Relaxed point defects in Ag2AlBSe4 (I-4)

Each is one defect in a periodic cell, named by the atoms that it adds and removes. Nearby atoms may have rearranged, and its site needn't be the most stable one. Unless it was free, the lattice is the bulk crystal's, which may come from another functional.

One interstitial H atom (Ag12Al6B6HSe24, charge +1), loosely relaxed in r2SCAN:
49
Lattice="-8.8056 2.9352 -5.0713 -2.9352 8.8056 5.0713 2.9352 8.8056 -5.0713" pbc="T T T"
Ag -5.901 8.767 -7.582
B -2.967 11.736 -7.618
Se -4.265 10.593 -6.456
Se -7.537 12.866 -6.465
Se -7.534 6.995 -6.419
Al -5.969 11.63 -5.174
Al -5.908 5.881 -5.057
Ag -3.003 8.786 -5.061
Ag 2.904 8.831 -5.07
Se -1.085 10.024 -3.791
Se -4.897 13.494 -3.842
Se -7.017 4.237 -3.7
Se -4.762 7.482 -3.671
Se 1.129 7.46 -3.708
Se -7.022 10.108 -3.68
Se -7.045 15.976 -3.749
H -4.172 12.58 -2.871
Ag -8.814 5.879 -2.553
B 0 8.757 -2.57
Ag -2.961 5.825 -2.494
B -5.879 8.799 -2.546
Ag -8.863 11.72 -2.517
B -5.972 14.74 -2.499
Ag -2.961 17.625 -2.539
Ag -2.57 11.411 -2.148
Se -1.328 1.815 -1.39
Se -7.2 7.7 -1.372
Se -1.334 7.674 -1.394
Se -10.48 9.922 -1.354
Se -7.23 13.563 -1.378
Se -1.38 13.6 -1.402
Se -4.605 15.817 -1.385
Se -4.608 4.036 -1.34
Se -4.601 9.945 -1.324
Ag -0.088 11.757 -0.068
Al -2.937 2.937 -0.018
Ag -5.813 5.934 -0.044
Ag -0.039 5.881 0.01
Al -8.83 8.825 -0.012
Al -2.931 8.806 -0.003
Ag -5.932 11.784 0.028
Al -2.996 14.686 0.009
Se -1.841 4.555 1.378
Se -4.062 7.201 1.374
Se -7.714 10.433 1.373
Se -1.818 10.436 1.372
Se -4.08 13.037 1.364
B -2.954 5.875 2.51
B -2.954 11.738 2.529

One interstitial H atom (Ag12Al6B6HSe24, charge -1), loosely relaxed in r2SCAN:
49
Lattice="-8.8056 2.9352 -5.0713 -2.9352 8.8056 5.0713 2.9352 8.8056 -5.0713" pbc="T T T"
Ag -5.875 8.754 -8.039
Ag -5.949 14.676 -7.422
Se -4.195 10.439 -6.604
Se -7.448 6.972 -6.492
Se -7.414 12.705 -6.367
H -4.218 7.431 -6.347
Ag -8.746 8.756 -5.092
Al -5.66 11.583 -5.085
Al -5.916 5.81 -5.022
Ag -2.994 14.49 -5.007
Ag -2.918 9 -4.825
Se -6.953 15.922 -3.861
Se 1.141 7.493 -3.791
Se -4.754 7.445 -3.659
Se -6.942 10.028 -3.713
Se -4.761 13.18 -3.715
Se -7.033 4.239 -3.6
Se -0.965 10.145 -3.63
Ag -2.961 11.62 -2.841
Ag -8.704 11.748 -2.661
B -5.839 2.874 -2.566
Ag -2.934 5.841 -2.547
B -5.867 8.736 -2.503
B 0.082 8.749 -2.521
B -6.487 15.453 -1.877
Se -10.389 9.94 -1.464
Se -1.259 1.772 -1.413
Se -4.516 3.986 -1.387
Se -1.275 7.636 -1.397
Se -4.531 9.864 -1.365
Se -1.319 13.535 -1.434
Se -7.156 7.642 -1.307
Se -7.208 13.606 -1.329
Se -4.547 15.929 -1.29
Ag -0.009 11.673 -0.112
Ag -5.762 11.791 -0.108
Al -2.95 14.662 -0.059
Al -2.856 2.913 -0.034
Al -2.911 8.748 -0.018
Al -8.81 8.827 -0.028
Ag -11.635 11.722 -0.021
Se -7.641 10.48 1.249
Se -4.063 7.116 1.31
Se -1.79 10.398 1.33
Se -1.765 4.543 1.355
Se -4.018 13.038 1.357
Ag -5.881 8.806 2.448
B -2.929 5.85 2.499
B -2.893 11.717 2.509

One interstitial H atom (Ag32Al16B16HSe64, atomic moments summing to 0.7 μB), relaxed in r2SCAN:
129
Lattice="0 -11.7408 -10.1426 -11.7408 0 -10.1426 11.7408 0 -10.1426" pbc="T T T"
Se -1.617 -10.63 -26.733
Al -0.011 -5.877 -25.351
Al 5.865 -11.732 -25.343
Se -4.75 -10.106 -23.986
Se 1.103 -10.105 -24.036
Se -1.158 -7.494 -24.002
B -0.015 -8.801 -22.857
Ag -8.804 -11.731 -22.806
Ag -2.931 -11.722 -22.814
B -5.868 -8.799 -22.813
B -0.005 -2.955 -22.796
Ag 3.025 -11.604 -22.564
Se -4.546 -7.681 -21.664
Se 1.316 -7.707 -21.716
Se -7.169 -9.921 -21.639
Se -1.291 -9.935 -21.648
Se 4.8 -9.857 -21.583
Se -1.319 -4.075 -21.637
H 2.239 -10.568 -21.312
Al 2.803 -9.071 -20.411
Al -8.799 -8.807 -20.273
Al -2.927 -8.817 -20.291
Ag 0.037 -5.913 -20.333
Al 2.94 -2.959 -20.275
Ag 0.045 -11.699 -20.203
Ag 5.838 -6.005 -20.23
Se 3.913 -7.271 -19.022
Se -9.924 -10.433 -18.91
Se -4.047 -10.433 -18.9
Se 7.676 -10.401 -18.891
Se -7.69 -7.165 -18.918
Se -1.834 -7.147 -18.949
Se 1.789 -4.574 -18.925
Se -4.078 -4.541 -18.914
Se -1.833 -1.291 -18.937
Se 1.717 -10.393 -18.67
Ag -5.872 -8.799 -17.772
Ag 5.794 -8.724 -17.825
B 2.906 -5.924 -17.799
B -2.945 -5.848 -17.758
Ag -0.013 -2.911 -17.778
B 8.8 -11.728 -17.746
Ag -11.721 -8.8 -17.733
B -8.805 -5.863 -17.735
B 8.802 -5.872 -17.74
B 2.936 -0.005 -17.744
Ag -0.15 -8.712 -17.613
Se 4.248 -4.801 -16.655
Se -7.49 -10.619 -16.589
Se 4.268 -10.636 -16.562
Se -10.098 -6.986 -16.558
Se -4.244 -6.976 -16.595
Se 1.622 -6.997 -16.557
Se 7.485 -6.995 -16.583
Se -7.474 -4.741 -16.598
Se -1.622 -4.742 -16.594
Se -4.243 -1.119 -16.58
Se 1.639 -1.139 -16.581
Se -1.634 -10.678 -16.547
Ag -2.863 -8.759 -15.279
Ag 3.018 -2.973 -15.269
Ag -8.772 -8.807 -15.2
Ag 2.962 -8.822 -15.219
Ag 8.802 -8.823 -15.249
Al -5.859 -5.858 -15.214
Al 5.848 -5.878 -15.225
Al 0.007 -5.849 -15.209
Ag -2.924 -2.935 -15.225
Ag 8.814 -2.948 -15.194
Al -5.861 -0.014 -15.186
Al 0.004 -0.015 -15.226
Ag -8.764 -3.012 -15.143
Se -4.685 -10.087 -13.903
Se 1.133 -4.21 -13.863
Se 6.917 -4.201 -13.872
Se 1.126 -10.114 -13.838
Se -6.948 -7.493 -13.84
Se -1.095 -7.487 -13.838
Se 4.743 -7.49 -13.83
Se -10.634 -4.271 -13.815
Se -4.741 -4.234 -13.839
Se -6.98 -1.634 -13.804
Se -1.125 -1.62 -13.844
Se 4.676 -1.555 -13.785
Ag -2.924 -11.71 -12.693
B -5.744 -8.758 -12.711
B 0.017 -8.804 -12.664
Ag -2.863 -5.798 -12.71
Ag 2.925 -5.846 -12.689
Ag 8.765 -5.815 -12.725
B 0.009 -2.916 -12.681
B 5.822 -2.905 -12.661
Ag -8.75 -5.84 -12.649
B -5.851 -2.939 -12.643
Se -4.453 -7.633 -11.552
Se -1.286 -9.925 -11.495
Se 1.327 -7.684 -11.507
Se -7.128 -4.072 -11.454
Se -1.276 -4.037 -11.497
Se 4.545 -4.04 -11.485
Se -10.422 -1.837 -11.506
Se -4.536 -1.811 -11.501
Se 1.3 -1.793 -11.501
Se 7.189 -1.815 -11.537
Ag 5.879 -5.879 -10.165
Al -2.908 -8.802 -10.129
Ag 0.004 -5.883 -10.147
Al -2.928 -2.945 -10.128
Al 2.906 -2.928 -10.123
Al 8.796 -2.937 -10.145
Ag 5.926 -0.084 -10.074
Ag -11.716 -0.019 -10.147
Ag -5.855 -0.001 -10.141
Se -4.059 -4.595 -8.798
Se 1.799 -4.559 -8.754
Se -7.692 -1.306 -8.784
Se -1.82 -1.313 -8.762
Se 3.992 -1.268 -8.771
Se -1.798 -7.18 -8.75
Ag -5.873 -2.948 -7.654
Ag 0.002 -2.909 -7.583
Ag 5.842 -2.875 -7.645
B -2.95 -0.024 -7.587
B 2.897 -0.008 -7.512
Se -1.632 -4.747 -6.436
Se -4.269 -1.15 -6.428
Se 1.655 -1.176 -6.334
Al 0.005 -0.029 -5.027
Se -1.128 -1.643 -3.667
